Relaxed structures from a DFT study of the reaction C5H5* + H* → CpH (ligand's removal by adsorbed hydrogen; following CpH → C5H5* + H*) on bare Ru(0001)

They can include metastable forms and reference structures, such as a clean host or a free molecule. Learned potentials proposed many of the starting structures, and made any amorphous part.

A slab (C5H6Ru64), relaxed in r2SCAN+rVV10 with the first 32 atoms held:
75
Lattice="10.788 0 0 -5.394 9.3427 0 0 0 22.5" pbc="T T F"
Ru 0 1.557 6
Ru 2.697 1.557 6
Ru 5.394 1.557 6
Ru 8.091 1.557 6
Ru -1.348 3.893 6
Ru 1.349 3.893 6
Ru 4.046 3.893 6
Ru 6.743 3.893 6
Ru -2.697 6.229 6
Ru 0 6.229 6
Ru 2.697 6.229 6
Ru 5.394 6.229 6
Ru -4.045 8.564 6
Ru -1.348 8.564 6
Ru 1.349 8.564 6
Ru 4.046 8.564 6
Ru 1.349 0.779 8.126
Ru 4.045 0.779 8.126
Ru 6.743 0.779 8.126
Ru 9.44 0.779 8.126
Ru 0 3.114 8.126
Ru 2.697 3.114 8.126
Ru 5.394 3.114 8.126
Ru 8.091 3.114 8.126
Ru -1.348 5.45 8.126
Ru 1.349 5.45 8.126
Ru 4.046 5.45 8.126
Ru 6.743 5.45 8.126
Ru -2.697 7.786 8.126
Ru 0 7.786 8.126
Ru 2.697 7.786 8.126
Ru 5.394 7.786 8.126
Ru 8.089 1.556 10.242
Ru 4.04 3.896 10.248
Ru 6.738 3.895 10.243
Ru -2.702 6.228 10.249
Ru 2.688 6.225 10.23
Ru 5.399 6.232 10.249
Ru 1.345 8.562 10.248
Ru 4.05 8.57 10.249
Ru -0.005 1.556 10.25
Ru 2.692 1.558 10.262
Ru 5.395 1.56 10.26
Ru -1.345 3.896 10.251
Ru 1.341 3.898 10.254
Ru -0.001 6.224 10.255
Ru -4.041 8.57 10.262
Ru -1.352 8.564 10.263
Ru 1.343 0.785 12.302
Ru 4.048 0.786 12.301
Ru 6.73 0.8 12.292
Ru 9.444 0.822 12.29
Ru -0.025 3.082 12.317
Ru 2.695 3.077 12.292
Ru 5.402 3.099 12.292
Ru 8.075 3.109 12.304
Ru 4.061 5.436 12.314
Ru 6.782 5.436 12.29
Ru -1.394 5.45 12.317
Ru -2.698 7.782 12.302
Ru -0.036 7.809 12.293
Ru 2.689 7.813 12.31
Ru 5.427 7.808 12.315
Ru 1.368 5.465 12.466
H -0.039 4.653 13.351
C 3.941 6.93 14.357
C 2.638 7.553 14.446
C 2.363 5.222 14.548
C 3.798 5.496 14.455
C 1.662 6.466 14.543
H 4.87 7.454 14.6
H 4.549 4.86 14.906
H 2.485 8.522 14.905
H 1.967 4.303 14.96
H 0.669 6.604 14.95

A slab (C5H6Ru64), relaxed in r2SCAN+rVV10 with the first 32 atoms held:
75
Lattice="10.788 0 0 -5.394 9.3427 0 0 0 22.5" pbc="T T F"
Ru 0 1.557 6
Ru 2.697 1.557 6
Ru 5.394 1.557 6
Ru 8.091 1.557 6
Ru -1.348 3.893 6
Ru 1.349 3.893 6
Ru 4.046 3.893 6
Ru 6.743 3.893 6
Ru -2.697 6.229 6
Ru 0 6.229 6
Ru 2.697 6.229 6
Ru 5.394 6.229 6
Ru -4.045 8.564 6
Ru -1.348 8.564 6
Ru 1.349 8.564 6
Ru 4.046 8.564 6
Ru 1.349 0.779 8.126
Ru 4.045 0.779 8.126
Ru 6.743 0.779 8.126
Ru 9.44 0.779 8.126
Ru 0 3.114 8.126
Ru 2.697 3.114 8.126
Ru 5.394 3.114 8.126
Ru 8.091 3.114 8.126
Ru -1.348 5.45 8.126
Ru 1.349 5.45 8.126
Ru 4.046 5.45 8.126
Ru 6.743 5.45 8.126
Ru -2.697 7.786 8.126
Ru 0 7.786 8.126
Ru 2.697 7.786 8.126
Ru 5.394 7.786 8.126
Ru -0.005 1.553 10.245
Ru 8.089 1.551 10.241
Ru -1.347 3.896 10.249
Ru 4.044 3.89 10.243
Ru 6.734 3.896 10.242
Ru -2.704 6.229 10.245
Ru 5.394 6.227 10.239
Ru 1.343 8.567 10.243
Ru 4.044 8.568 10.239
Ru 2.693 1.553 10.261
Ru 5.394 1.56 10.258
Ru 1.343 3.895 10.254
Ru -0.002 6.226 10.256
Ru 2.691 6.227 10.25
Ru -4.046 8.566 10.265
Ru -1.355 8.566 10.261
Ru 1.346 0.79 12.299
Ru 4.045 0.783 12.303
Ru 6.734 0.809 12.292
Ru 9.437 0.808 12.288
Ru -0.025 3.076 12.313
Ru 2.717 3.076 12.291
Ru 5.412 3.096 12.292
Ru 8.079 3.111 12.3
Ru 6.764 5.438 12.288
Ru -1.399 5.453 12.314
Ru -2.693 7.782 12.299
Ru -0.026 7.828 12.292
Ru 5.403 7.794 12.289
Ru 4.054 5.435 12.375
Ru 1.353 5.458 12.391
Ru 2.686 7.808 12.374
H -0.054 4.64 13.317
C 3.265 5.213 14.486
C 1.92 5.798 14.48
C 4.234 6.265 14.476
C 2.109 7.252 14.493
C 3.508 7.544 14.479
H 3.466 4.216 14.861
H 5.243 6.165 14.856
H 1.357 7.936 14.865
H 3.939 8.463 14.854
H 1.134 5.351 15.078

A slab (C5H6Ru64), relaxed in r2SCAN+rVV10 with the first 32 atoms held:
75
Lattice="10.788 0 0 -5.394 9.3427 0 0 0 22.5" pbc="T T F"
Ru 0 1.557 6
Ru 2.697 1.557 6
Ru 5.394 1.557 6
Ru 8.091 1.557 6
Ru -1.348 3.893 6
Ru 1.349 3.893 6
Ru 4.046 3.893 6
Ru 6.743 3.893 6
Ru -2.697 6.229 6
Ru 0 6.229 6
Ru 2.697 6.229 6
Ru 5.394 6.229 6
Ru -4.045 8.564 6
Ru -1.348 8.564 6
Ru 1.349 8.564 6
Ru 4.046 8.564 6
Ru 1.349 0.779 8.126
Ru 4.045 0.779 8.126
Ru 6.743 0.779 8.126
Ru 9.44 0.779 8.126
Ru 0 3.114 8.126
Ru 2.697 3.114 8.126
Ru 5.394 3.114 8.126
Ru 8.091 3.114 8.126
Ru -1.348 5.45 8.126
Ru 1.349 5.45 8.126
Ru 4.046 5.45 8.126
Ru 6.743 5.45 8.126
Ru -2.697 7.786 8.126
Ru 0 7.786 8.126
Ru 2.697 7.786 8.126
Ru 5.394 7.786 8.126
Ru 8.089 1.551 10.242
Ru -1.347 3.89 10.24
Ru 1.343 3.901 10.249
Ru 4.046 3.887 10.242
Ru 6.735 3.894 10.24
Ru -0.006 6.228 10.246
Ru 5.391 6.23 10.235
Ru 1.347 8.567 10.246
Ru 4.044 8.569 10.241
Ru -0.005 1.557 10.26
Ru 2.69 1.554 10.26
Ru 5.395 1.559 10.257
Ru -2.702 6.226 10.252
Ru 2.689 6.228 10.251
Ru -4.047 8.566 10.263
Ru -1.354 8.566 10.258
Ru 1.345 0.783 12.3
Ru 4.046 0.78 12.301
Ru 6.73 0.795 12.295
Ru 9.434 0.808 12.294
Ru -0.014 3.095 12.297
Ru 2.7 3.085 12.288
Ru 5.417 3.09 12.29
Ru 8.092 3.119 12.298
Ru -1.421 5.412 12.317
Ru 6.769 5.445 12.284
Ru -2.71 7.793 12.299
Ru 5.407 7.794 12.287
Ru -0.025 7.857 12.31
Ru 1.366 5.44 12.389
Ru 4.055 5.43 12.362
Ru 2.697 7.799 12.388
H -0.135 6.227 13.262
C 3.339 5.134 14.486
C 1.983 5.688 14.476
C 4.286 6.205 14.475
C 2.145 7.148 14.509
C 3.534 7.469 14.495
H 3.563 4.136 14.841
H 5.302 6.122 14.837
H 1.376 7.814 14.879
H 3.948 8.392 14.879
H 1.194 5.209 15.048

A slab (C5H6Ru64), relaxed in r2SCAN+rVV10 with the first 32 atoms held:
75
Lattice="10.788 0 0 -5.394 9.3427 0 0 0 22.5" pbc="T T F"
Ru 0 1.557 6
Ru 2.697 1.557 6
Ru 5.394 1.557 6
Ru 8.091 1.557 6
Ru -1.348 3.893 6
Ru 1.348 3.893 6
Ru 4.045 3.893 6
Ru 6.743 3.893 6
Ru -2.697 6.228 6
Ru 0 6.228 6
Ru 2.697 6.228 6
Ru 5.394 6.228 6
Ru -4.045 8.564 6
Ru -1.348 8.564 6
Ru 1.348 8.564 6
Ru 4.045 8.564 6
Ru 1.348 0.779 8.126
Ru 4.045 0.779 8.126
Ru 6.743 0.779 8.126
Ru 9.44 0.779 8.126
Ru 0 3.114 8.126
Ru 2.697 3.114 8.126
Ru 5.394 3.114 8.126
Ru 8.091 3.114 8.126
Ru -1.348 5.45 8.126
Ru 1.348 5.45 8.126
Ru 4.045 5.45 8.126
Ru 6.743 5.45 8.126
Ru -2.697 7.786 8.126
Ru 0 7.786 8.126
Ru 2.697 7.786 8.126
Ru 5.394 7.786 8.126
Ru 2.697 1.555 10.25
Ru 5.392 1.557 10.242
Ru -1.348 3.896 10.248
Ru 6.742 3.895 10.242
Ru -2.706 6.233 10.249
Ru 0.007 6.225 10.23
Ru 5.395 6.229 10.249
Ru -1.357 8.57 10.249
Ru 1.347 8.562 10.248
Ru -0.001 1.557 10.262
Ru 8.086 1.56 10.261
Ru 1.352 3.898 10.255
Ru 4.039 3.896 10.25
Ru 2.694 6.223 10.255
Ru -4.055 8.57 10.262
Ru 4.045 8.566 10.262
Ru 1.35 0.786 12.302
Ru 4.036 0.824 12.29
Ru 6.747 0.799 12.292
Ru 9.428 0.785 12.3
Ru -0.005 3.078 12.293
Ru 2.714 3.08 12.317
Ru 5.404 3.109 12.303
Ru 8.075 3.1 12.292
Ru -1.371 5.435 12.312
Ru 6.698 5.436 12.29
Ru 4.084 5.453 12.316
Ru -2.736 7.808 12.315
Ru 0.002 7.813 12.311
Ru 2.727 7.81 12.292
Ru 5.389 7.781 12.302
Ru 1.321 5.466 12.468
H 2.731 4.652 13.35
C -1.243 6.943 14.36
C 0.317 5.219 14.545
C -1.115 5.507 14.452
C 1.032 6.456 14.543
C 0.065 7.552 14.451
H -2.166 7.477 14.602
H -1.872 4.88 14.907
H 0.229 8.52 14.908
H 0.704 4.294 14.953
H 2.025 6.584 14.952
